Relaxed structures from a DFT study of interstitial H in amorphous InGaZnO4 (cooled at 270 K/ps)

They can include metastable forms and reference structures, such as a clean host or a free molecule. Learned potentials proposed many of the starting structures, and made any amorphous part.

A periodic cell (Ga24HIn24O96Zn24, charge +1), relaxed in HSE06:
169
Lattice="13.0541 0 0 0 13.0541 0 0 0 13.0541" pbc="T T T"
O 11.352 4.112 0.059
O 9.82 1.981 0.319
O 4.35 11.816 0.309
In 4.733 6.805 0.461
O 10.039 11.777 0.479
O 7.234 10.283 0.657
O 9.677 8.193 0.769
O 0.339 12.202 1.023
Zn 3.881 3.404 1.069
Zn 6.861 4.576 1.081
In 2.564 12.704 1.05
O 2.212 10.016 1.204
O 0.089 2.306 1.283
Ga 11.31 2.634 1.324
O 4.773 9.225 1.268
In 9.163 10.119 1.338
Zn 9.439 0.334 1.363
O 8.915 4.872 1.368
O 3.097 1.654 1.599
Ga 0.443 10.186 1.565
O 6.308 6.292 1.742
Zn 6.588 1.651 1.761
Zn 12.303 7.045 1.788
In 5.63 11.064 1.9
O 0.412 5.342 2.012
Zn 9.391 6.691 1.981
O 3.125 7.027 1.988
O 5.737 3.342 2.118
Ga 3.211 8.857 2.227
O 11.059 0.672 2.547
O 12.978 8.649 2.471
O 5.725 0.088 2.581
O 2.885 4.242 2.645
Ga 12.611 12.832 2.598
O 8.27 1.155 2.679
Ga 2.043 5.852 2.821
In 1.686 2.46 2.893
O 3.134 12.118 2.942
O 10.989 3.333 3.011
O 11.025 6.423 3.146
Zn 9.202 4.243 3.178
O 9.985 9.981 3.202
O 13.038 11.108 3.287
Ga 6.631 6.416 3.514
Zn 4.13 0.573 3.639
O 6.861 10.927 3.618
O 0.732 0.643 3.727
Zn 4.586 3.854 3.656
O 8.441 6.098 3.746
In 12.415 4.775 3.819
O 3.363 9.048 3.982
In 11.909 9.355 4.064
Zn 1.676 11.891 4.107
In 9.914 1.513 4.16
O 6.311 8.07 4.185
In 7.076 13.029 4.202
O 3.557 2.28 4.41
O 5.19 5.594 4.396
O 1.094 6.176 4.375
O 0.71 3.27 4.636
Ga 9.449 10.859 4.722
O 9.065 12.637 4.691
O 9.007 3.284 4.819
Ga 6.677 9.685 4.954
In 10.008 6.517 5.15
In 4.491 7.652 5.164
Zn 12.938 1.615 5.286
O 5.149 12.776 5.427
O 6.858 1.775 5.525
O 0.429 8.928 5.545
Zn 2.286 9.633 5.465
O 11.455 5.109 5.616
O 10.859 8.341 5.64
O 11.138 10.894 5.569
H 2.074 0.554 5.821
O 8.274 9.956 5.814
O 11.175 1.382 5.921
Ga 1.222 7.222 5.854
O 2.324 11.495 5.895
O 5.202 9.625 6.057
In 2.537 2.96 6.161
Ga 7.85 3.19 6.212
O 1.474 1.025 6.414
O 3.219 4.87 6.438
Zn 5.066 5.031 6.381
O 2.833 7.942 6.35
Zn 4.329 11.367 6.509
Ga 5.506 1.128 6.559
Zn 10.782 12.495 6.558
O 6.809 4.531 6.801
Zn 12.096 9.62 6.789
O 8.941 6.887 6.881
Zn 9.329 8.761 6.939
O 5.405 6.921 7.082
O 4.141 2.104 7.287
In 12.482 4.714 7.294
Zn 1.075 12.263 7.293
O 9.282 0.292 7.389
O 0.742 6.399 7.434
Ga 10.309 1.813 7.758
O 8.86 3.027 7.818
O 1.199 3.567 7.81
O 12.271 12.147 7.767
In 7.273 6.359 7.873
Zn 2.421 5.39 8.086
In 5.002 8.746 8.088
O 6.159 0.657 8.231
O 11.587 3.089 8.261
O 4.763 10.821 8.351
Zn 7.891 12.944 8.528
O 12.632 9.175 8.574
O 9.715 9.696 8.66
O 2.031 11.52 8.723
O 7.006 8.406 8.769
O 11.869 5.639 9.146
Zn 12.922 7.213 9.082
O 3.308 8.382 9.182
In 4.661 1.685 9.268
Ga 1.085 2.515 9.314
Ga 12.104 12.9 9.447
O 10.652 0.96 9.503
Ga 8.452 3.616 9.517
In 1.757 9.666 9.493
Ga 8.077 9.677 9.535
O 0.679 0.723 9.592
O 7.548 5.193 9.587
O 7.391 11.402 9.601
Ga 11.249 9.796 9.659
Ga 11.596 4.027 9.903
O 2.853 5.445 9.91
Ga 5.54 11.379 9.867
O 2.785 2.332 10.02
In 2.341 12.61 10.443
O 8.068 2.017 10.464
O 11.759 11.364 10.471
O 4.557 12.892 10.473
Zn 2.91 7.181 10.644
O 0.897 7.999 10.584
O 5.319 3.036 10.653
O 0.016 3.268 10.692
O 9.989 3.727 10.738
O 11.163 8.525 11.027
In 3.474 4.009 11.213
Zn 7.343 6.021 11.341
O 8.409 9.146 11.307
O 5.471 10.151 11.292
O 2.198 10.689 11.279
In 10.101 1.623 11.363
Ga 6.787 2.639 11.666
O 9.291 6.203 11.803
O 11.974 0.732 11.938
Ga 9.686 7.939 11.985
Ga 12.798 8.348 11.974
O 2.142 0.489 12.245
O 6.346 7.409 12.198
Zn 5.121 0.121 12.329
In 0.666 1.896 12.337
O 7.597 4.162 12.329
O 3.393 7.83 12.321
Ga 6.759 9.2 12.254
In 3.644 9.886 12.495
In 11.888 11.803 12.539
O 1.853 3.713 12.601
Ga 9.561 4.576 12.659
O 6.391 1.352 12.88
O 4.508 4.76 12.877
O 12.613 6.822 12.928
In 0.241 4.879 13.021
O 12.588 9.865 12.998

A periodic cell (Ga24HIn24O96Zn24, charge +1), relaxed in r2SCAN:
169
Lattice="13.0541 0 0 0 13.0541 0 0 0 13.0541" pbc="T T T"
O 11.251 4.204 0.214
O 9.752 2.009 0.282
In 4.71 6.782 0.347
O 4.304 11.845 0.288
O 10.047 11.775 0.454
O 7.25 10.286 0.602
O 9.675 8.179 0.752
In 2.524 12.875 0.94
Zn 3.738 3.488 0.967
Zn 6.762 4.575 1.008
O 0.371 12.221 1.042
O 0.095 2.333 1.186
O 4.763 9.252 1.22
Zn 9.421 0.34 1.313
Ga 11.293 2.623 1.286
In 9.178 10.114 1.332
O 8.792 4.87 1.355
O 2.237 10.1 1.52
O 3.135 1.659 1.705
Zn 6.587 1.676 1.705
O 6.258 6.315 1.681
Ga 0.37 10.203 1.652
Zn 12.291 7.007 1.782
Zn 9.371 6.67 1.946
O 3.092 6.957 1.91
In 5.682 11.07 1.85
O 5.666 3.325 2.031
O 0.401 5.287 2.007
Ga 3.321 8.716 2.245
H 2.614 10.864 2.154
O 5.712 0.076 2.507
O 11.054 0.682 2.483
O 12.938 8.635 2.493
O 8.258 1.168 2.638
O 2.865 4.258 2.647
Ga 12.608 12.858 2.621
In 1.596 2.52 2.838
Ga 1.992 5.856 2.844
O 3.011 12.058 2.834
O 10.968 3.292 3.003
Zn 9.159 4.232 3.117
O 10.997 6.368 3.105
O 10.014 9.988 3.189
O 13.022 11.146 3.333
Zn 4.093 0.623 3.478
Ga 6.608 6.415 3.454
Zn 4.586 3.841 3.603
O 6.912 10.915 3.588
O 8.411 6.111 3.702
O 0.69 0.702 3.802
In 12.366 4.774 3.812
O 3.395 8.971 3.991
In 9.948 1.565 4.128
In 11.917 9.337 4.148
In 7.093 13.048 4.15
O 6.271 8.06 4.154
Zn 1.664 12.058 4.201
O 3.592 2.276 4.388
O 5.213 5.557 4.371
O 1.046 6.298 4.378
O 0.723 3.31 4.639
Ga 9.425 10.867 4.682
O 9.103 12.665 4.661
O 9.03 3.344 4.792
Ga 6.696 9.656 4.936
In 9.961 6.475 5.127
In 4.485 7.557 5.206
O 5.158 12.814 5.313
Zn 13 1.682 5.444
O 6.92 1.805 5.469
Zn 2.388 9.704 5.458
O 11.404 5.041 5.624
O 10.904 8.247 5.591
O 0.473 9.116 5.622
O 11.094 10.903 5.592
O 8.296 9.939 5.8
O 11.188 1.446 5.938
Ga 1.196 7.355 5.875
O 2.423 11.566 5.88
O 5.222 9.643 6.044
In 2.546 3.021 6.068
Ga 7.904 3.212 6.204
O 3.233 4.976 6.321
Ga 5.492 1.199 6.42
Zn 5.085 4.932 6.382
O 2.843 8.022 6.404
Zn 4.444 11.426 6.472
Zn 10.719 12.561 6.479
O 6.837 4.528 6.812
O 1.291 1.329 6.905
O 8.937 6.93 6.874
Zn 9.503 8.782 6.876
Zn 12.344 10.111 6.905
O 5.36 6.893 7.103
O 4.254 2.305 7.182
Zn 1.234 12.45 7.171
O 9.257 0.401 7.318
In 12.483 4.779 7.3
O 0.733 6.498 7.434
O 12.33 12.132 7.651
Ga 10.38 1.861 7.771
O 8.994 3.14 7.787
O 1.267 3.804 7.777
In 7.265 6.404 7.861
Zn 2.458 5.469 8.017
O 6.114 0.585 8.087
In 4.939 8.76 8.065
O 4.673 10.86 8.326
O 11.795 3.024 8.37
Zn 7.89 12.976 8.445
Ga 1.158 2.185 8.648
O 12.678 9.244 8.603
O 9.745 9.693 8.631
O 1.888 11.637 8.74
O 6.953 8.427 8.77
O 11.795 5.705 9.107
Zn 12.917 7.254 9.068
In 4.696 1.679 9.151
O 3.301 8.483 9.271
Ga 12.096 12.841 9.37
O 10.618 0.882 9.459
Ga 8.484 3.665 9.489
Ga 8.086 9.678 9.462
In 1.713 9.751 9.525
O 7.411 11.418 9.504
O 7.528 5.21 9.566
O 2.723 2.17 9.738
Ga 11.245 9.767 9.678
O 0.504 0.853 9.783
O 2.934 5.489 9.846
Ga 5.566 11.414 9.784
Ga 11.652 4.106 9.957
O 8.027 2.03 10.361
In 2.381 12.742 10.391
O 4.611 12.912 10.437
O 11.775 11.355 10.456
O 5.248 2.978 10.629
Zn 2.866 7.191 10.645
O 0.9 8.01 10.586
O 9.996 3.722 10.712
O 12.999 3.678 11.079
In 3.408 3.952 11.103
O 11.184 8.52 11.057
O 8.443 9.153 11.25
O 5.525 10.209 11.247
In 10.053 1.608 11.316
Zn 7.317 6.02 11.313
O 2.201 10.808 11.313
Ga 6.761 2.632 11.605
O 9.26 6.186 11.793
O 11.894 0.759 12.012
Ga 9.682 7.915 11.966
Ga 12.824 8.328 12.003
In 0.603 1.944 12.108
O 6.318 7.439 12.114
O 2.202 0.662 12.168
Ga 6.801 9.21 12.184
Zn 5.173 0.095 12.29
O 7.561 4.155 12.27
O 3.316 7.904 12.328
In 3.719 9.938 12.399
In 11.914 11.813 12.534
O 2.018 3.644 12.67
Ga 9.511 4.547 12.672
O 6.453 1.316 12.828
O 4.553 4.77 12.763
O 12.66 6.806 12.946
In 0.218 4.795 12.955
O 12.689 9.881 13.008

A periodic cell (Ga24HIn24O96Zn24, charge +1), relaxed in HSE06:
169
Lattice="13.0541 0 0 0 13.0541 0 0 0 13.0541" pbc="T T T"
O 11.238 4.233 0.221
O 9.793 1.999 0.279
In 4.711 6.773 0.335
O 4.299 11.854 0.295
O 10.061 11.765 0.461
O 7.256 10.287 0.618
O 9.664 8.191 0.755
In 2.518 12.876 0.943
Zn 3.723 3.493 0.96
Zn 6.767 4.582 1.021
O 0.357 12.22 1.05
O 0.083 2.344 1.183
O 4.756 9.282 1.224
Zn 9.448 0.346 1.321
Ga 11.292 2.658 1.288
In 9.183 10.12 1.334
O 8.788 4.874 1.359
O 2.222 10.092 1.541
Ga 0.358 10.211 1.649
O 3.105 1.664 1.692
Zn 6.586 1.668 1.704
O 6.234 6.315 1.691
Zn 12.294 7.003 1.783
O 3.08 6.967 1.891
In 5.685 11.08 1.851
O 5.665 3.324 2.023
O 0.394 5.283 1.995
Zn 9.362 6.675 1.95
H 2.595 10.851 2.149
Ga 3.328 8.716 2.241
O 5.708 0.075 2.515
O 11.049 0.669 2.522
O 12.878 8.659 2.479
O 8.254 1.153 2.639
O 2.853 4.255 2.634
Ga 12.604 12.856 2.631
In 1.589 2.519 2.836
Ga 1.988 5.853 2.818
O 2.998 12.077 2.827
O 10.972 3.293 3.01
Zn 9.182 4.246 3.129
O 10.988 6.346 3.098
O 9.997 10.025 3.191
O 13.02 11.146 3.336
Zn 4.085 0.627 3.47
Ga 6.604 6.423 3.458
Zn 4.578 3.851 3.585
O 6.884 10.926 3.592
O 8.405 6.114 3.71
O 0.688 0.704 3.799
In 12.37 4.774 3.811
O 3.411 8.978 3.981
In 9.934 1.552 4.136
In 11.896 9.358 4.142
O 6.28 8.067 4.157
Zn 1.664 12.064 4.199
In 7.082 13.051 4.15
O 3.587 2.282 4.377
O 5.2 5.576 4.368
O 1.044 6.288 4.351
O 0.722 3.308 4.621
Ga 9.42 10.885 4.696
O 9.075 12.673 4.676
O 9.021 3.322 4.79
Ga 6.693 9.666 4.931
In 9.966 6.483 5.122
In 4.5 7.589 5.206
O 5.173 12.801 5.332
Zn 13.001 1.689 5.441
Zn 2.358 9.672 5.438
O 6.909 1.8 5.482
O 11.423 5.075 5.619
O 10.865 8.268 5.558
O 0.451 9.082 5.609
O 11.09 10.907 5.596
O 8.285 9.951 5.797
O 11.186 1.445 5.937
Ga 1.187 7.324 5.856
O 2.406 11.534 5.876
O 5.225 9.631 6.047
In 2.561 2.991 6.066
Ga 7.892 3.21 6.199
Ga 5.506 1.172 6.446
O 3.24 4.917 6.356
Zn 5.09 4.97 6.368
O 2.831 7.986 6.363
Zn 4.427 11.405 6.463
Zn 10.758 12.567 6.493
O 6.84 4.539 6.796
O 1.307 1.32 6.893
O 8.938 6.923 6.864
Zn 9.479 8.781 6.871
Zn 12.347 10.096 6.9
O 5.382 6.912 7.094
O 4.229 2.23 7.198
Zn 1.253 12.441 7.192
O 9.289 0.371 7.348
In 12.464 4.779 7.308
O 0.727 6.479 7.419
O 12.351 12.121 7.665
Ga 10.363 1.863 7.774
O 8.952 3.11 7.793
O 1.233 3.777 7.776
In 7.276 6.395 7.85
Zn 2.433 5.432 8.025
O 6.135 0.595 8.116
In 4.971 8.761 8.072
O 4.713 10.849 8.322
O 11.728 3.067 8.357
Zn 7.9 12.958 8.449
Ga 1.212 2.162 8.64
O 12.683 9.25 8.609
O 9.749 9.674 8.641
O 6.967 8.417 8.776
O 1.925 11.63 8.755
O 11.813 5.712 9.115
Zn 12.93 7.262 9.055
In 4.708 1.674 9.166
O 3.308 8.485 9.233
Ga 12.099 12.848 9.378
O 10.639 0.906 9.468
Ga 8.483 3.664 9.494
Ga 8.094 9.67 9.472
In 1.738 9.751 9.53
O 7.418 11.403 9.513
O 7.535 5.213 9.555
O 2.744 2.172 9.749
Ga 11.252 9.769 9.681
O 0.527 0.843 9.754
Ga 5.575 11.41 9.788
O 2.934 5.484 9.851
Ga 11.643 4.114 9.954
O 8.043 2.046 10.388
In 2.385 12.728 10.408
O 4.61 12.904 10.437
O 11.766 11.36 10.455
O 5.248 2.974 10.636
Zn 2.885 7.205 10.624
O 0.911 8.027 10.579
O 9.991 3.737 10.716
O 12.956 3.663 11.102
In 3.41 3.956 11.099
O 11.19 8.531 11.068
In 10.079 1.632 11.315
Zn 7.324 6.03 11.302
O 8.443 9.154 11.259
O 5.539 10.22 11.263
O 2.238 10.794 11.307
Ga 6.765 2.639 11.612
O 9.26 6.204 11.797
O 11.91 0.746 11.981
Ga 9.688 7.928 11.973
Ga 12.836 8.334 11.998
In 0.596 1.948 12.122
O 6.33 7.444 12.131
O 2.158 0.636 12.172
Ga 6.808 9.213 12.199
Zn 5.183 0.086 12.287
O 7.558 4.166 12.275
O 3.359 7.914 12.308
In 3.741 9.942 12.403
In 11.911 11.815 12.53
O 1.999 3.651 12.642
Ga 9.502 4.571 12.674
O 6.45 1.32 12.824
O 4.528 4.777 12.754
In 0.206 4.801 12.945
O 12.693 6.814 12.943
O 12.712 9.895 12.99

A periodic cell (Ga24HIn24O96Zn24, charge -1), relaxed in r2SCAN:
169
Lattice="13.0541 0 0 0 13.0541 0 0 0 13.0541" pbc="T T T"
O 11.21 4.25 0.242
O 9.737 2.04 0.308
O 4.364 11.826 0.253
In 4.691 6.873 0.432
O 9.97 11.8 0.522
O 7.185 10.309 0.714
O 9.716 8.241 0.787
Zn 3.748 3.45 0.971
Zn 6.715 4.666 1.009
In 2.525 12.605 1.022
O 0.089 2.493 1.1
O 0.391 12.27 1.051
O 4.718 9.217 1.192
O 2.162 10.11 1.181
Ga 11.277 2.65 1.314
Zn 9.447 0.385 1.385
O 8.792 4.972 1.398
In 9.11 10.148 1.454
Ga 0.352 10.13 1.575
O 3.083 1.589 1.68
Zn 6.708 1.781 1.729
O 6.268 6.389 1.743
Zn 12.368 6.991 1.686
O 5.672 3.375 2.046
O 0.399 5.286 1.976
Zn 9.438 6.749 2.027
O 3.062 7.053 1.955
In 5.489 11.106 1.984
Ga 3.143 8.892 2.179
O 5.877 0.18 2.489
O 11.144 0.831 2.462
O 0.129 8.507 2.472
O 2.849 4.223 2.613
Ga 12.517 12.689 2.646
O 8.354 1.33 2.699
In 1.532 2.458 2.748
O 12.083 10.906 2.724
Ga 2.013 5.847 2.786
O 3.457 12.116 2.864
O 10.971 3.407 3.011
Zn 9.112 4.23 3.13
O 11.096 6.621 3.191
Zn 4.209 0.824 3.293
O 9.686 9.638 3.355
Ga 6.657 6.474 3.504
Zn 4.588 3.927 3.603
O 6.854 10.943 3.606
O 0.709 0.484 3.773
In 12.411 4.8 3.822
O 8.46 6.119 3.76
H 1.209 10.645 3.799
O 3.544 9.149 3.894
In 11.78 9.091 3.925
Zn 2.028 12.018 4.12
In 9.995 1.608 4.158
In 7.141 13.049 4.174
O 6.41 8.088 4.287
O 3.756 2.322 4.41
O 5.208 5.641 4.366
O 1.097 6.119 4.375
O 9.178 12.623 4.509
O 0.725 3.183 4.573
Ga 9.495 10.835 4.746
O 9.076 3.407 4.85
Ga 6.721 9.748 4.989
Zn 2.127 9.721 5.128
In 9.962 6.477 5.213
In 4.506 7.721 5.159
Zn 0.006 1.528 5.407
O 0.333 8.852 5.441
O 5.33 12.73 5.427
O 6.955 1.824 5.472
O 11.185 10.911 5.548
O 11.472 5.11 5.641
O 10.79 8.328 5.692
Ga 1.229 7.236 5.822
O 11.225 1.448 5.921
O 8.266 10.103 5.934
In 2.588 2.941 6.045
O 2.49 11.518 5.967
O 5.256 9.65 6.104
Ga 7.896 3.232 6.218
O 2.787 8.087 6.224
O 3.213 4.907 6.319
Zn 5.064 5.013 6.325
Ga 5.55 1.171 6.446
Zn 4.385 11.4 6.506
Zn 10.838 12.524 6.51
Zn 12.089 9.6 6.709
O 6.802 4.541 6.809
O 1.349 1.278 6.882
O 8.898 6.901 6.938
Zn 9.282 8.783 6.954
O 5.32 6.917 7.11
Zn 1.175 12.342 7.123
O 4.261 2.224 7.205
O 9.304 0.343 7.273
In 12.519 4.716 7.321
O 0.774 6.441 7.424
O 12.343 12.302 7.724
Ga 10.366 1.828 7.776
O 8.961 3.106 7.806
O 1.282 3.729 7.808
In 7.199 6.384 7.893
Zn 2.472 5.394 8.02
O 6.239 0.672 8.129
In 4.964 8.793 8.091
O 11.734 3.025 8.368
O 4.687 10.874 8.402
Zn 7.943 12.901 8.414
O 12.624 9.225 8.517
Ga 1.257 2.087 8.636
O 9.704 9.703 8.672
O 6.974 8.426 8.791
O 1.869 11.704 8.763
Zn 12.933 7.251 9.028
O 11.846 5.679 9.113
O 3.232 8.423 9.125
In 4.768 1.674 9.178
In 1.735 9.785 9.445
Ga 12.089 12.897 9.447
O 10.564 0.896 9.498
Ga 8.495 3.677 9.507
O 7.523 5.218 9.598
Ga 8.072 9.681 9.553
Ga 11.253 9.798 9.65
O 7.421 11.424 9.553
O 2.781 2.063 9.758
O 2.951 5.468 9.838
O 0.5 0.911 9.87
Ga 5.578 11.408 9.87
Ga 11.662 4.085 9.969
O 8.028 2.08 10.418
In 2.444 12.749 10.423
O 0.897 8.053 10.518
O 11.754 11.366 10.48
O 4.682 12.945 10.489
O 5.279 3.053 10.611
Zn 2.857 7.204 10.581
O 9.997 3.761 10.722
O 11.165 8.503 10.997
O 12.97 3.614 11.118
In 3.473 4.001 11.147
O 2.247 10.782 11.233
Zn 7.321 6.08 11.334
O 8.416 9.194 11.334
O 5.505 10.146 11.255
In 10.046 1.647 11.354
Ga 6.765 2.709 11.631
O 9.26 6.249 11.806
Ga 12.812 8.311 11.939
O 11.869 0.731 12.032
Ga 9.691 7.98 12.008
In 0.647 1.854 12.093
O 6.327 7.459 12.183
O 2.227 0.554 12.256
O 7.568 4.224 12.311
O 3.321 7.851 12.264
Ga 6.766 9.245 12.303
Zn 5.17 0.165 12.376
In 3.655 9.906 12.432
O 2.067 3.6 12.638
In 11.857 11.794 12.601
Ga 9.496 4.63 12.711
O 4.585 4.817 12.834
O 6.423 1.429 12.866
O 12.689 6.759 12.855
In 0.213 4.705 12.961
O 12.591 9.838 12.955

A periodic cell (Ga24HIn24O96Zn24, charge -1), relaxed in HSE06:
169
Lattice="13.0541 0 0 0 13.0541 0 0 0 13.0541" pbc="T T T"
O 11.195 4.258 0.242
O 9.736 2.045 0.292
O 4.363 11.839 0.27
In 4.721 6.938 0.476
O 9.979 11.785 0.516
O 7.191 10.313 0.723
O 9.697 8.239 0.784
Zn 3.752 3.462 0.998
Zn 6.694 4.688 1.018
O 0.395 12.273 1.023
In 2.518 12.634 0.998
O 0.088 2.509 1.071
O 4.711 9.239 1.218
O 2.148 10.087 1.183
Ga 11.273 2.657 1.302
Zn 9.461 0.388 1.362
O 8.769 4.969 1.4
In 9.116 10.145 1.438
Ga 0.342 10.134 1.565
O 3.058 1.605 1.669
Zn 6.709 1.776 1.734
Zn 12.359 6.977 1.713
O 6.272 6.408 1.778
O 5.669 3.37 2.048
O 0.406 5.275 1.976
Zn 9.413 6.747 2.027
O 3.05 7.069 1.96
In 5.484 11.121 1.991
Ga 3.133 8.905 2.2
O 11.144 0.841 2.443
O 5.868 0.183 2.508
O 0.052 8.531 2.48
O 2.848 4.231 2.62
Ga 12.531 12.72 2.606
O 8.354 1.301 2.691
In 1.518 2.478 2.727
O 12.106 10.947 2.72
Ga 2.011 5.85 2.782
O 3.431 12.133 2.84
O 10.977 3.391 3.005
Zn 9.149 4.255 3.136
O 11.066 6.511 3.168
Zn 4.188 0.84 3.266
O 9.702 9.683 3.334
Ga 6.658 6.476 3.535
Zn 4.587 3.93 3.609
O 6.822 10.949 3.616
O 0.715 0.494 3.738
In 12.407 4.788 3.82
O 8.457 6.125 3.779
H 1.207 10.619 3.796
O 3.545 9.143 3.909
In 11.8 9.2 3.956
In 9.981 1.603 4.139
Zn 2.019 12.011 4.11
In 7.131 13.05 4.18
O 6.401 8.088 4.309
O 3.755 2.322 4.409
O 5.204 5.644 4.381
O 1.09 6.122 4.363
O 0.721 3.187 4.539
O 9.159 12.627 4.521
Ga 9.472 10.842 4.74
O 9.081 3.394 4.841
Ga 6.702 9.753 4.992
In 9.99 6.478 5.199
In 4.508 7.724 5.17
Zn 2.135 9.708 5.156
Zn 13.052 1.541 5.362
O 6.968 1.827 5.47
O 0.336 8.848 5.465
O 11.166 10.894 5.545
O 5.368 12.724 5.471
O 11.497 5.12 5.648
O 10.788 8.332 5.654
Ga 1.22 7.219 5.82
O 11.218 1.441 5.887
O 8.257 10.089 5.918
O 2.489 11.511 5.962
In 2.619 2.905 6.055
O 5.25 9.645 6.117
Ga 7.902 3.242 6.207
O 2.786 8.046 6.212
Zn 5.065 5.025 6.341
O 3.216 4.858 6.353
Ga 5.589 1.172 6.467
Zn 4.386 11.399 6.514
Zn 10.851 12.537 6.48
Zn 12.078 9.576 6.723
O 1.344 1.26 6.823
O 6.817 4.554 6.794
O 8.909 6.894 6.916
Zn 9.281 8.775 6.934
O 5.337 6.925 7.117
Zn 1.174 12.325 7.129
O 4.306 2.237 7.206
O 9.318 0.331 7.277
In 12.521 4.7 7.33
O 0.777 6.415 7.422
O 12.331 12.307 7.716
Ga 10.344 1.826 7.775
O 8.94 3.096 7.807
O 1.267 3.681 7.829
In 7.217 6.385 7.873
Zn 2.449 5.348 8.038
In 4.979 8.793 8.096
O 6.269 0.698 8.152
O 11.695 3.032 8.356
O 4.699 10.867 8.414
Zn 7.959 12.897 8.427
O 12.609 9.209 8.53
Ga 1.243 2.006 8.587
O 9.708 9.671 8.671
O 6.975 8.417 8.795
O 1.815 11.693 8.79
Zn 12.944 7.248 9.026
O 11.874 5.663 9.119
O 3.236 8.443 9.108
In 4.787 1.673 9.183
Ga 12.051 12.889 9.435
O 10.526 0.893 9.504
Ga 8.491 3.686 9.502
Ga 8.079 9.668 9.548
In 1.753 9.793 9.473
O 7.432 11.405 9.547
O 2.778 1.787 9.625
O 7.517 5.226 9.584
Ga 11.246 9.781 9.66
O 2.982 5.483 9.849
O 0.419 0.937 9.858
Ga 5.594 11.396 9.878
Ga 11.661 4.072 9.966
O 8.007 2.108 10.423
In 2.476 12.768 10.399
O 0.903 8.07 10.526
O 11.719 11.363 10.474
O 4.731 12.935 10.499
Zn 2.873 7.242 10.572
O 5.218 3.037 10.659
O 9.993 3.758 10.709
O 11.168 8.493 11.012
O 12.946 3.613 11.146
In 3.549 4.152 11.244
O 2.315 10.801 11.222
In 10.039 1.661 11.348
Zn 7.328 6.089 11.328
O 8.425 9.191 11.329
O 5.522 10.157 11.279
Ga 6.753 2.717 11.639
O 9.261 6.246 11.807
Ga 12.813 8.303 11.949
O 11.843 0.728 12.04
Ga 9.689 7.973 12.01
In 0.618 1.846 12.061
O 2.178 0.549 12.235
O 6.356 7.472 12.213
O 7.551 4.234 12.309
O 3.376 7.866 12.256
Ga 6.787 9.257 12.306
Zn 5.218 0.136 12.369
In 3.67 9.918 12.451
O 2.09 3.64 12.614
In 11.851 11.793 12.585
Ga 9.479 4.634 12.724
O 6.439 1.429 12.868
O 4.623 4.877 12.903
O 12.718 6.76 12.874
O 12.601 9.849 12.939
In 0.204 4.699 12.97
